Relaxed point defects in Sm3Si6N11 (P4bm)

Each is one defect in a periodic cell, named by the atoms that it adds and removes. Nearby atoms may have rearranged, and its site needn't be the most stable one. Unless it was free, the lattice is the bulk crystal's, which may come from another functional.

One N vacancy (N43Si24Sm12, charge -1), loosely relaxed in r2SCAN:
79
Lattice="0 0 9.7084 10.0044 0 0 0 10.0044 0" pbc="T T T"
Sm 5.001 5.001 0.004
Sm 3.173 1.767 0.058
Sm 8.189 3.166 0.077
Sm 1.816 6.837 0.074
Sm 6.833 8.243 0.057
Si 6.001 1.321 0.314
Si 1.172 3.81 0.298
Si 8.831 6.193 0.296
Si 4.004 8.681 0.325
N 0.001 5.003 0.438
N 7.611 0.736 0.938
N 0.711 2.269 0.947
N 9.289 7.736 0.945
N 2.393 9.269 0.94
N 6.001 2.975 0.995
N 2.718 4.177 0.967
N 7.286 5.824 0.966
N 3.998 7.022 0.996
Si 7.881 0.794 2.639
Si 2.122 9.209 2.641
Si 0.773 2.077 2.657
Si 5.854 2.99 2.69
Si 2.915 4.178 2.678
Si 7.088 5.824 2.676
Si 4.148 7.01 2.691
Si 9.23 7.927 2.656
N 1.794 0.788 3.214
N 9.189 1.793 3.22
N 4.234 3.192 3.216
N 5.769 6.81 3.216
N 0.814 8.21 3.22
N 8.209 9.215 3.212
N 6.829 4.265 3.33
N 3.175 5.735 3.333
N 6.529 1.556 3.462
N 1.527 3.443 3.466
N 8.475 6.561 3.464
N 3.472 8.444 3.464
Sm 10.003 10.003 4.847
Sm 3.181 1.821 4.916
Sm 5.002 5.001 4.887
Sm 6.824 8.186 4.914
Sm 8.187 3.172 4.962
Sm 1.816 6.832 4.96
Si 6.178 1.188 5.137
Si 1.177 3.812 5.142
Si 8.827 6.194 5.141
Si 3.829 8.818 5.138
N 5.003 0 5.263
N 0.001 5.004 5.276
N 7.719 0.765 5.802
N 0.74 2.27 5.796
N 5.757 2.728 5.794
N 2.727 4.178 5.808
N 7.277 5.826 5.807
N 4.249 7.277 5.795
N 9.261 7.736 5.795
N 2.288 9.239 5.803
Si 7.897 0.794 7.524
Si 0.787 2.083 7.511
Si 5.798 2.919 7.509
Si 2.909 4.195 7.522
Si 7.097 5.81 7.521
Si 4.209 7.087 7.511
Si 9.219 7.922 7.511
Si 2.111 9.211 7.526
N 6.833 4.207 8.039
N 3.173 5.798 8.039
N 1.811 0.802 8.062
N 9.212 1.773 8.075
N 4.216 3.209 8.087
N 5.791 6.795 8.089
N 0.795 8.232 8.073
N 8.195 9.203 8.062
N 6.52 1.539 8.295
N 1.516 3.467 8.315
N 8.491 6.536 8.313
N 3.491 8.468 8.299
Sm 0 -0.001 9.693

One N vacancy (N43Si24Sm12, charge +2, atomic moments summing to 0.4 μB), loosely relaxed in r2SCAN:
79
Lattice="0 0 9.7084 10.0044 0 0 0 10.0044 0" pbc="T T T"
Sm 3.208 1.848 0.024
Sm 1.834 6.792 0.046
Sm 6.833 8.182 0.036
Sm 8.188 3.171 0.061
Si 6.189 1.176 0.296
Si 1.186 3.812 0.298
Si 8.838 6.167 0.294
Si 3.851 8.808 0.263
N 0.002 4.986 0.449
N 5.011 9.993 0.458
N 7.739 0.754 0.948
N 0.79 2.256 0.948
N 5.77 2.728 0.937
N 2.735 4.239 0.946
N 7.276 5.809 0.945
N 4.195 7.258 0.944
N 2.292 9.264 0.92
N 9.309 7.719 0.974
Si 9.097 7.895 2.649
Si 2.306 9.397 2.585
Si 7.93 0.825 2.658
Si 0.756 2.11 2.657
Si 5.78 2.906 2.653
Si 2.905 4.2 2.665
Si 7.055 5.798 2.652
Si 4.173 7.056 2.655
N 9.191 1.844 3.241
N 4.192 3.182 3.231
N 6.772 4.214 3.222
N 5.773 6.826 3.227
N 1.714 0.768 3.273
N 3.149 5.795 3.26
N 8.285 9.245 3.259
N 6.529 1.521 3.446
N 1.532 3.446 3.459
N 8.451 6.524 3.471
N 3.391 8.44 3.465
Sm 9.975 0.063 4.944
Sm 8.149 3.2 4.935
Sm 5.012 4.995 4.855
Sm 3.209 1.865 4.995
Sm 6.801 8.169 4.979
Si 6.175 1.173 5.123
Si 1.158 3.796 5.129
Si 8.835 6.186 5.15
Sm 1.887 6.691 5.157
Si 3.791 8.827 5.156
N 4.976 10.003 5.232
N 0.002 4.997 5.275
N 7.712 0.76 5.799
N 0.771 2.264 5.809
N 5.745 2.712 5.79
N 2.696 4.267 5.795
N 7.287 5.787 5.804
N 4.257 7.287 5.794
N 9.291 7.727 5.783
N 2.24 9.198 5.801
Si 7.9 0.785 7.518
Si 0.789 2.096 7.526
Si 5.793 2.905 7.508
Si 2.899 4.221 7.513
Si 7.107 5.788 7.522
Si 4.233 7.102 7.512
Si 9.237 7.906 7.514
Si 2.092 9.212 7.521
N 3.185 5.823 8.034
N 1.806 0.8 8.065
N 9.202 1.789 8.07
N 4.201 3.219 8.052
N 6.813 4.194 8.062
N 5.811 6.797 8.078
N 0.811 8.198 8.091
N 8.214 9.195 8.058
N 6.514 1.514 8.311
N 1.524 3.481 8.315
N 8.497 6.528 8.319
N 3.496 8.489 8.296
Sm 0.003 0.014 9.693
Sm 5.007 4.999 9.696

One N vacancy (N43Si24Sm12, charge +3), loosely relaxed in r2SCAN:
79
Lattice="0 0 9.7084 10.0044 0 0 0 10.0044 0" pbc="T T T"
Sm 3.225 1.861 0.005
Sm 1.851 6.773 0.043
Sm 8.193 3.162 0.057
Si 3.869 8.802 0.247
Si 6.197 1.172 0.299
Si 1.191 3.816 0.303
Si 8.837 6.158 0.281
N 0.002 4.989 0.449
N 5.034 9.975 0.466
N 0.794 2.257 0.948
N 5.763 2.72 0.936
N 2.735 4.265 0.947
N 7.272 5.837 0.947
N 4.171 7.244 0.943
N 2.332 9.322 0.905
N 7.752 0.755 0.953
N 9.318 7.725 0.986
Si 2.48 9.527 2.543
Si 7.022 5.769 2.649
Si 8.815 7.867 2.562
Si 7.93 0.84 2.661
Si 0.752 2.11 2.657
Si 5.762 2.891 2.652
Si 2.893 4.217 2.675
Si 4.157 7.051 2.663
N 4.175 3.179 3.23
N 6.759 4.196 3.217
N 5.767 6.822 3.228
N 1.692 0.749 3.281
N 9.195 1.835 3.255
N 3.126 5.809 3.302
N 8.301 9.252 3.281
N 6.52 1.51 3.442
N 3.414 8.473 3.443
N 1.522 3.444 3.452
N 8.437 6.502 3.461
Sm 8.137 3.205 4.944
Sm 5.009 4.98 4.854
Sm 9.978 0.086 4.984
Sm 3.22 1.875 5.025
Sm 6.755 8.16 5.046
Si 6.173 1.17 5.122
Si 1.145 3.786 5.113
Si 8.841 6.19 5.148
Si 3.784 8.83 5.148
N 4.97 0.002 5.241
N 10.002 4.994 5.274
Sm 1.894 6.628 5.374
N 7.712 0.765 5.797
N 0.762 2.265 5.81
N 5.74 2.709 5.792
N 2.688 4.239 5.795
N 7.294 5.789 5.802
N 4.295 7.302 5.782
N 9.325 7.72 5.772
N 2.241 9.186 5.806
Si 7.905 0.788 7.514
Si 0.79 2.099 7.528
Si 5.802 2.902 7.511
Si 2.898 4.211 7.51
Si 7.122 5.769 7.517
Si 4.245 7.108 7.497
Si 9.257 7.905 7.507
Si 2.105 9.219 7.524
N 3.148 5.844 7.97
N 8.224 9.191 8.034
N 1.814 0.806 8.06
N 9.208 1.783 8.078
N 4.214 3.243 8.052
N 6.834 4.182 8.064
N 5.809 6.768 8.064
N 0.828 8.194 8.098
N 6.515 1.503 8.311
N 1.528 3.48 8.321
N 8.502 6.532 8.314
N 3.518 8.493 8.286
Sm 0.014 0.026 9.691
Sm 5.018 4.983 9.698
Sm 6.813 8.188 9.659

One N vacancy (N43Si24Sm12, charge +1), loosely relaxed in r2SCAN:
79
Lattice="0 0 9.7084 10.0044 0 0 0 10.0044 0" pbc="T T T"
Sm 3.196 1.84 0.049
Sm 1.818 6.804 0.044
Sm 8.183 3.177 0.063
Sm 6.828 8.187 0.07
Si 6.178 1.178 0.302
Si 1.182 3.815 0.295
Si 8.839 6.185 0.299
Si 3.816 8.815 0.304
N 9.997 4.984 0.446
N 4.983 0.005 0.47
N 7.73 0.753 0.948
N 0.786 2.258 0.943
N 5.785 2.739 0.942
N 2.733 4.229 0.946
N 7.279 5.815 0.947
N 2.235 9.186 0.947
N 4.212 7.262 0.953
N 9.314 7.724 0.958
Si 2.037 9.198 2.647
Si 7.937 0.822 2.66
Si 0.767 2.089 2.656
Si 5.8 2.921 2.657
Si 2.915 4.193 2.662
Si 7.088 5.828 2.659
Si 4.176 7.071 2.664
Si 9.283 7.938 2.67
N 9.184 1.875 3.224
N 4.208 3.187 3.224
N 6.786 4.237 3.224
N 3.173 5.782 3.249
N 5.784 6.841 3.228
N 8.316 9.25 3.241
N 1.703 0.739 3.251
N 6.537 1.533 3.45
N 1.549 3.432 3.461
N 8.493 6.56 3.46
N 3.35 8.413 3.479
Sm 9.98 0.054 4.925
Sm 3.183 1.824 4.923
Sm 8.156 3.2 4.934
Sm 5.016 5.001 4.858
Sm 6.844 8.194 4.93
Si 6.172 1.18 5.125
Si 1.17 3.801 5.131
Si 8.843 6.193 5.137
Sm 1.885 6.732 5.085
Si 3.795 8.821 5.138
N 4.984 9.997 5.216
N 0.005 4.996 5.267
N 7.709 0.76 5.8
N 0.774 2.267 5.808
N 5.751 2.718 5.795
N 2.707 4.259 5.795
N 7.293 5.795 5.797
N 4.24 7.285 5.806
N 9.288 7.732 5.787
N 2.25 9.217 5.8
Si 7.898 0.785 7.519
Si 0.789 2.094 7.526
Si 5.79 2.908 7.513
Si 2.906 4.217 7.515
Si 7.105 5.798 7.517
Si 4.227 7.107 7.524
Si 9.229 7.911 7.513
Si 2.094 9.215 7.521
N 1.804 0.8 8.076
N 9.199 1.794 8.068
N 4.202 3.213 8.068
N 6.81 4.202 8.06
N 3.2 5.812 8.051
N 5.811 6.806 8.083
N 0.807 8.202 8.075
N 8.205 9.197 8.065
N 6.513 1.516 8.316
N 1.523 3.481 8.313
N 8.495 6.53 8.316
N 3.484 8.489 8.318
Sm 5.011 5.008 9.7
Sm 0.004 10 9.69

One N vacancy (N43Si24Sm12, charge -3), loosely relaxed in r2SCAN:
79
Lattice="0 0 9.7084 10.0044 0 0 0 10.0044 0" pbc="T T T"
Sm 4.981 5.011 0.02
Sm 3.158 1.77 0.105
Sm 8.203 3.174 0.091
Sm 0.031 9.965 0.058
Sm 1.774 6.877 0.155
Sm 6.887 8.177 0.156
Si 3.858 8.835 0.235
Si 6.219 1.174 0.309
Si 1.194 3.812 0.298
Si 8.844 6.18 0.337
N 10.001 4.971 0.424
N 5.096 9.952 0.418
N 2.382 9.428 0.836
N 4.177 7.285 0.927
N 9.304 7.72 0.936
N 7.765 0.782 0.971
N 0.761 2.283 0.966
N 5.798 2.715 0.972
N 2.74 4.191 0.96
N 7.296 5.761 0.984
Si 1.825 9.262 2.5
Si 4.158 7.106 2.637
Si 9.743 8.073 2.645
Si 7.987 0.794 2.685
Si 0.79 2.119 2.689
Si 5.791 2.896 2.69
Si 2.944 4.161 2.672
Si 7.1 5.837 2.707
N 1.821 0.851 3.241
N 9.195 1.903 3.24
N 4.187 3.095 3.228
N 3.336 5.713 3.207
N 5.788 6.906 3.169
N 8.367 9.224 3.229
N 6.725 4.238 3.256
N 3.256 8.422 3.411
N 6.565 1.522 3.475
N 1.526 3.519 3.475
N 8.442 6.529 3.535
Sm 1.566 6.9 4.519
Sm 6.896 8.2 4.826
Sm 9.988 0.003 4.899
Sm 4.951 5.029 4.871
Sm 3.132 1.771 4.959
Sm 8.166 3.179 4.96
Si 6.146 1.155 5.141
Si 3.749 8.77 5.088
Si 1.184 3.843 5.172
Si 8.774 6.159 5.173
N 4.939 9.985 5.186
N 9.948 4.956 5.334
N 7.678 0.733 5.827
N 0.746 2.293 5.81
N 5.761 2.7 5.83
N 2.75 4.154 5.831
N 4.255 7.274 5.78
N 9.206 7.706 5.843
N 2.237 9.224 5.785
N 7.234 5.762 5.851
Si 7.912 0.778 7.536
Si 0.79 2.085 7.516
Si 5.793 2.908 7.542
Si 2.932 4.19 7.536
Si 4.206 7.081 7.493
Si 9.205 7.91 7.548
Si 2.077 9.195 7.497
Si 7.07 5.81 7.559
N 1.818 0.802 8.036
N 9.199 1.813 8.069
N 4.214 3.171 8.119
N 6.792 4.209 8.111
N 3.246 5.766 8.099
N 5.788 6.819 8.125
N 0.784 8.225 8.103
N 8.189 9.202 8.111
N 6.547 1.536 8.337
N 1.538 3.458 8.328
N 3.484 8.477 8.269
N 8.467 6.528 8.355

One N vacancy (N43Si24Sm12, charge -2, atomic moments summing to 0.5 μB), relaxed in r2SCAN:
79
Lattice="0 0 9.7084 10.0044 0 0 0 10.0044 0" pbc="T T T"
Sm 4.982 5.01 0.001
Sm 3.16 1.773 0.084
Sm 8.201 3.167 0.078
Sm 1.788 6.855 0.108
Sm 6.874 8.179 0.133
Sm 0.03 9.963 0.067
Si 3.852 8.826 0.23
Si 6.209 1.169 0.303
Si 1.19 3.807 0.291
Si 8.84 6.171 0.334
N 9.988 4.956 0.422
N 5.076 9.953 0.418
N 2.356 9.384 0.834
N 4.169 7.276 0.924
N 7.754 0.762 0.965
N 0.769 2.273 0.957
N 5.785 2.709 0.963
N 2.737 4.198 0.952
N 7.276 5.784 0.97
N 9.34 7.684 0.985
Si 1.876 9.333 2.512
Si 4.136 7.108 2.636
Si 7.983 0.772 2.676
Si 0.806 2.12 2.678
Si 5.794 2.9 2.68
Si 2.928 4.179 2.668
Si 7.06 5.834 2.684
Si 9.559 7.893 2.751
N 1.913 0.908 3.235
N 9.214 1.86 3.234
N 4.201 3.152 3.237
N 6.75 4.233 3.24
N 3.263 5.746 3.213
N 5.753 6.883 3.182
N 8.331 9.192 3.241
N 3.25 8.436 3.405
N 6.571 1.522 3.465
N 1.514 3.526 3.462
N 8.399 6.549 3.509
Sm 1.658 6.874 4.694
Sm 9.999 0.008 4.837
Sm 8.169 3.174 4.942
Sm 4.957 5.029 4.851
Sm 6.854 8.189 4.863
Sm 3.165 1.811 4.974
Si 6.159 1.156 5.131
Si 3.749 8.797 5.076
Si 1.17 3.839 5.152
Si 8.775 6.168 5.155
N 4.946 9.99 5.183
N 9.952 4.977 5.299
N 7.691 0.731 5.819
N 0.744 2.294 5.802
N 5.766 2.702 5.814
N 2.723 4.209 5.815
N 7.236 5.765 5.834
N 4.222 7.281 5.765
N 9.197 7.709 5.835
N 2.229 9.227 5.779
Si 7.914 0.777 7.531
Si 0.783 2.084 7.512
Si 5.793 2.908 7.528
Si 2.917 4.201 7.524
Si 7.072 5.808 7.546
Si 4.2 7.087 7.482
Si 9.2 7.911 7.54
Si 2.069 9.201 7.495
N 1.807 0.799 8.039
N 9.195 1.812 8.069
N 4.205 3.18 8.087
N 6.789 4.21 8.101
N 3.227 5.78 8.09
N 5.784 6.824 8.095
N 0.786 8.204 8.088
N 8.192 9.201 8.113
N 6.54 1.532 8.329
N 1.532 3.461 8.317
N 3.477 8.479 8.263
N 8.465 6.533 8.355

One N vacancy (N43Si24Sm12, atomic moments summing to 0.5 μB), loosely relaxed in r2SCAN:
79
Lattice="0 0 9.7084 10.0044 0 0 0 10.0044 0" pbc="T T T"
Sm 1.819 6.82 0.049
Sm 0.025 9.968 0.04
Sm 3.185 1.81 0.062
Sm 8.193 3.168 0.065
Sm 6.859 8.181 0.089
Si 6.195 1.174 0.305
Si 1.191 3.806 0.297
Si 8.845 6.172 0.32
Si 3.839 8.815 0.275
N 9.993 4.96 0.442
N 5.023 9.988 0.452
N 2.74 4.222 0.946
N 4.197 7.26 0.94
N 2.287 9.248 0.896
N 7.741 0.744 0.958
N 0.794 2.256 0.951
N 5.789 2.727 0.95
N 7.275 5.812 0.957
N 9.362 7.685 0.986
Si 1.951 9.278 2.583
Si 7.958 0.793 2.669
Si 0.793 2.098 2.667
Si 5.802 2.918 2.665
Si 2.913 4.196 2.664
Si 7.068 5.835 2.668
Si 4.139 7.089 2.655
Si 9.385 7.931 2.717
N 9.208 1.849 3.232
N 4.212 3.199 3.231
N 6.78 4.236 3.23
N 3.165 5.784 3.239
N 5.749 6.845 3.217
N 1.824 0.832 3.269
N 8.304 9.217 3.258
N 3.273 8.421 3.442
N 6.557 1.534 3.455
N 1.531 3.475 3.461
N 8.44 6.565 3.476
Sm 5 5.016 4.85
Sm 9.994 0.039 4.889
Sm 3.187 1.84 4.948
Sm 8.157 3.192 4.934
Sm 6.843 8.184 4.909
Sm 1.826 6.76 5.023
Si 6.171 1.169 5.124
Si 1.161 3.813 5.135
Si 8.819 6.192 5.135
Si 3.764 8.822 5.093
N 4.965 9.996 5.188
N 9.984 4.991 5.278
N 7.707 0.747 5.809
N 0.762 2.276 5.807
N 5.758 2.711 5.801
N 2.699 4.266 5.8
N 7.274 5.786 5.81
N 4.219 7.29 5.78
N 9.259 7.725 5.808
N 2.234 9.219 5.794
Si 7.911 0.78 7.527
Si 0.789 2.088 7.524
Si 5.794 2.906 7.518
Si 2.91 4.214 7.516
Si 7.101 5.8 7.528
Si 4.224 7.105 7.5
Si 9.224 7.907 7.527
Si 2.089 9.211 7.514
N 1.809 0.799 8.065
N 9.202 1.798 8.074
N 4.203 3.202 8.069
N 6.805 4.203 8.075
N 3.212 5.806 8.056
N 5.806 6.813 8.08
N 0.811 8.189 8.072
N 8.209 9.196 8.085
N 6.525 1.519 8.321
N 1.531 3.473 8.315
N 8.489 6.528 8.338
N 3.492 8.488 8.293
Sm 5.008 5.008 9.702

P in place of one Si atom (N44PSi23Sm12, charge -1), loosely relaxed in r2SCAN:
80
Lattice="0 0 9.7084 10.0044 0 0 0 10.0044 0" pbc="T T T"
Sm 5.006 5.005 0.025
Sm 3.161 1.829 0.077
Sm 8.185 3.167 0.061
Sm 1.825 6.82 0.075
Sm 6.823 8.186 0.088
Si 6.166 1.186 0.275
Si 8.817 6.179 0.302
Si 3.824 8.823 0.274
N 4.968 0.028 0.413
Si 1.181 3.831 0.358
N 9.989 4.994 0.454
N 7.684 0.717 0.933
N 0.742 2.255 0.921
N 5.799 2.737 0.945
N 4.286 7.3 0.941
N 2.277 9.191 0.936
N 2.73 4.244 0.971
N 7.27 5.777 0.957
N 9.229 7.72 0.958
P 0.47 1.302 2.243
Si 7.876 0.721 2.646
Si 2.064 9.171 2.645
Si 5.815 2.92 2.662
Si 2.888 4.232 2.706
Si 7.114 5.8 2.677
Si 4.258 7.128 2.66
Si 9.215 7.911 2.674
N 1.766 0.801 3.192
N 9.191 1.758 3.19
N 4.235 3.23 3.209
N 6.832 4.206 3.227
N 3.271 5.837 3.207
N 5.84 6.834 3.234
N 0.8 8.164 3.251
N 8.165 9.162 3.257
N 3.486 8.506 3.446
N 6.527 1.519 3.45
N 1.587 3.605 3.545
N 8.51 6.503 3.468
Sm 3.113 1.895 4.83
Sm 5.019 5.006 4.847
Sm 8.254 3.171 4.902
Sm 1.852 6.769 4.895
Sm 9.999 9.986 4.902
Sm 6.816 8.189 4.976
Si 6.174 1.196 5.139
Si 1.196 3.858 5.141
Si 3.813 8.84 5.14
Si 8.826 6.183 5.164
N 5.01 -0.001 5.292
N 9.989 5.011 5.405
N 7.731 0.779 5.788
N 0.768 2.295 5.812
N 5.791 2.745 5.805
N 7.266 5.786 5.811
N 4.226 7.284 5.804
N 9.21 7.745 5.803
N 2.258 9.224 5.785
N 2.746 4.254 5.867
Si 7.907 0.794 7.505
Si 0.797 2.098 7.522
Si 5.795 2.921 7.518
Si 7.087 5.797 7.524
Si 4.208 7.087 7.52
Si 9.203 7.905 7.514
Si 2.086 9.204 7.502
Si 2.919 4.207 7.564
N 8.17 9.195 8.047
N 1.807 0.79 8.06
N 9.198 1.806 8.057
N 4.217 3.199 8.116
N 6.801 4.212 8.093
N 3.217 5.798 8.123
N 5.798 6.808 8.081
N 0.799 8.172 8.054
N 6.529 1.531 8.304
N 8.472 6.528 8.325
N 3.47 8.472 8.303
N 1.535 3.461 8.369
Sm 9.995 9.981 9.661

P in place of one Si atom (N44PSi23Sm12, charge +1), loosely relaxed in r2SCAN:
80
Lattice="0 0 9.7084 10.0044 0 0 0 10.0044 0" pbc="T T T"
Sm 6.816 8.17 0.049
Sm 3.207 1.809 0.075
Sm 8.148 3.191 0.052
Sm 1.817 6.825 0.058
Si 6.189 1.168 0.295
Si 1.187 3.819 0.315
Si 8.823 6.172 0.294
Si 3.816 8.816 0.293
N 5.014 9.983 0.444
N 9.993 4.974 0.46
N 7.753 0.796 0.944
N 5.757 2.717 0.945
N 2.74 4.212 0.949
N 7.266 5.77 0.937
N 4.2 7.258 0.945
N 9.231 7.724 0.942
N 2.266 9.248 0.942
N 0.82 2.251 1.04
Si 7.946 0.801 2.648
Si 2.07 9.206 2.648
P 0.808 2.065 2.67
Si 5.797 2.906 2.662
Si 2.923 4.176 2.657
Si 7.075 5.799 2.653
Si 4.181 7.077 2.661
Si 9.209 7.92 2.658
N 1.754 0.826 3.2
N 9.291 1.826 3.197
N 4.199 3.159 3.235
N 6.79 4.211 3.22
N 3.183 5.765 3.235
N 5.774 6.798 3.218
N 0.788 8.214 3.23
N 8.229 9.232 3.229
N 1.503 3.392 3.434
N 8.455 6.546 3.449
N 6.595 1.554 3.465
N 3.448 8.475 3.452
Sm 4.994 4.997 4.859
Sm 1.811 6.821 4.935
Sm 6.819 8.167 4.914
Sm 9.99 9.982 4.895
Sm 3.206 1.81 4.995
Sm 8.145 3.208 4.953
Si 6.2 1.17 5.134
Si 1.158 3.788 5.149
Si 8.822 6.177 5.123
Si 3.818 8.821 5.132
N 10.003 4.988 5.237
N 5.012 9.996 5.251
N 7.745 0.783 5.805
N 0.756 2.253 5.815
N 5.748 2.707 5.794
N 2.706 4.199 5.795
N 7.286 5.743 5.791
N 4.22 7.274 5.792
N 9.234 7.715 5.796
N 2.282 9.264 5.796
Si 7.912 0.787 7.525
Si 0.782 2.076 7.534
Si 5.781 2.894 7.51
Si 2.896 4.196 7.518
Si 7.092 5.78 7.508
Si 4.207 7.086 7.509
Si 9.208 7.899 7.513
Si 2.096 9.213 7.516
N 1.803 0.792 8.09
N 9.206 1.79 8.106
N 4.189 3.18 8.064
N 6.791 4.19 8.065
N 3.193 5.788 8.062
N 5.797 6.79 8.065
N 0.797 8.198 8.059
N 8.197 9.194 8.068
N 6.519 1.515 8.313
N 1.517 3.455 8.343
N 8.483 6.506 8.309
N 3.474 8.468 8.313
Sm 4.989 5 9.695
Sm 9.992 9.978 9.688

P in place of one Si atom (N44PSi23Sm12, charge -3), loosely relaxed in r2SCAN:
80
Lattice="0 0 9.7084 10.0044 0 0 0 10.0044 0" pbc="T T T"
Sm 8.176 3.198 0.004
Sm 4.984 4.985 0.009
Sm 1.813 6.878 0.128
Sm 6.815 8.222 0.101
Si 1.098 3.874 0.236
Si 6.167 1.207 0.262
Sm 3.063 1.787 0.266
Si 8.815 6.238 0.272
Si 3.847 8.832 0.303
N 4.992 0.034 0.428
N 0.085 5.196 0.38
N 0.27 2.467 0.651
N 7.686 0.736 0.921
N 5.784 2.743 0.942
N 4.326 7.306 0.949
N 9.165 7.782 0.949
N 2.659 4.156 0.956
N 7.298 5.762 0.951
N 2.332 9.223 0.998
P 0.764 1.524 2.137
Si 7.985 0.765 2.621
Si 5.813 2.908 2.654
Si 2.878 4.171 2.679
Si 7.136 5.799 2.671
Si 4.306 7.094 2.655
Si 9.229 7.908 2.662
Si 2.103 9.155 2.716
N 9.311 1.77 3.146
N 3.366 5.761 3.149
N 4.213 3.148 3.193
N 6.806 4.216 3.224
N 5.89 6.86 3.227
N 0.836 8.066 3.188
N 8.221 9.187 3.238
N 6.595 1.538 3.432
N 1.88 0.61 3.534
N 8.53 6.498 3.469
N 3.502 8.395 3.486
N 1.551 3.711 3.562
Sm 8.332 3.1 4.82
Sm 5.039 4.991 4.849
Sm 1.901 6.7 4.837
Sm 0.083 9.99 4.836
Sm 3.139 1.874 4.92
Sm 6.862 8.231 4.962
Si 6.171 1.198 5.103
Si 1.211 3.878 5.169
Si 8.83 6.185 5.18
Si 3.816 8.804 5.16
N 4.992 0.003 5.255
N 9.955 4.983 5.439
N 7.699 0.75 5.753
N 0.814 2.3 5.801
N 5.766 2.732 5.78
N 7.245 5.862 5.805
N 4.262 7.26 5.831
N 9.24 7.743 5.808
N 2.761 4.33 5.86
N 2.272 9.114 5.863
Si 7.885 0.797 7.462
Si 0.789 2.112 7.509
Si 5.758 2.932 7.495
Si 7.047 5.841 7.512
Si 9.191 7.937 7.517
Si 2.915 4.235 7.558
Si 4.196 7.097 7.55
Si 2.066 9.199 7.553
N 9.165 1.819 7.936
N 6.736 4.254 8.032
N 8.123 9.205 8.026
N 1.792 0.806 8.09
N 4.188 3.203 8.108
N 5.779 6.84 8.12
N 0.765 8.203 8.122
N 3.204 5.816 8.162
N 6.516 1.553 8.285
N 1.492 3.53 8.266
N 8.432 6.563 8.308
N 3.462 8.484 8.343
Sm 9.958 0.058 9.68

P in place of one Si atom (N44PSi23Sm12, charge -2, atomic moments summing to 0.5 μB), loosely relaxed in r2SCAN:
80
Lattice="0 0 9.7084 10.0044 0 0 0 10.0044 0" pbc="T T T"
Sm 5.001 5.016 0.031
Sm 3.149 1.832 0.108
Sm 8.183 3.171 0.086
Sm 1.821 6.823 0.099
Sm 6.823 8.192 0.108
Si 6.162 1.192 0.265
Si 8.811 6.187 0.294
Si 3.813 8.831 0.263
N 4.958 0.038 0.4
Si 1.171 3.826 0.353
N 9.98 4.995 0.443
N 7.672 0.718 0.938
N 0.733 2.255 0.933
N 4.292 7.316 0.947
N 2.272 9.197 0.939
N 5.79 2.739 0.951
N 2.712 4.256 0.982
N 7.268 5.78 0.963
N 9.227 7.722 0.962
P 0.458 1.3 2.267
Si 2.065 9.18 2.648
Si 7.862 0.727 2.651
Si 5.803 2.928 2.666
Si 2.88 4.244 2.714
Si 7.109 5.808 2.683
Si 4.259 7.139 2.664
Si 9.212 7.915 2.678
N 1.794 0.823 3.172
N 9.163 1.796 3.169
N 4.223 3.237 3.214
N 6.816 4.216 3.232
N 3.271 5.848 3.212
N 5.837 6.844 3.244
N 0.811 8.148 3.228
N 8.139 9.157 3.237
N 6.511 1.529 3.457
N 8.508 6.501 3.475
N 3.489 8.515 3.454
N 1.574 3.627 3.555
Sm 3.087 1.9 4.84
Sm 8.262 3.159 4.902
Sm 5.012 5.016 4.854
Sm 1.832 6.796 4.896
Sm 9.996 9.997 4.925
Sm 6.832 8.211 4.986
Si 6.165 1.213 5.153
Si 1.199 3.87 5.16
Si 8.815 6.183 5.175
Si 3.817 8.842 5.151
N 5.01 0.006 5.304
N 9.982 5.014 5.417
N 7.714 0.794 5.795
N 0.766 2.315 5.821
N 5.776 2.762 5.812
N 7.252 5.794 5.82
N 4.218 7.282 5.811
N 9.202 7.737 5.806
N 2.27 9.229 5.789
N 2.749 4.269 5.88
Si 7.94 0.798 7.501
Si 0.789 2.072 7.522
Si 5.797 2.93 7.529
Si 7.08 5.813 7.535
Si 4.193 7.091 7.529
Si 9.201 7.948 7.508
Si 2.042 9.215 7.496
Si 2.916 4.205 7.58
N 1.832 0.802 8.095
N 9.189 1.843 8.092
N 4.22 3.205 8.134
N 6.794 4.228 8.105
N 3.212 5.797 8.138
N 5.783 6.815 8.091
N 0.799 8.145 8.087
N 8.134 9.197 8.077
N 6.541 1.546 8.306
N 8.46 6.552 8.327
N 3.445 8.472 8.303
N 1.536 3.451 8.374
Sm 9.986 9.981 9.651
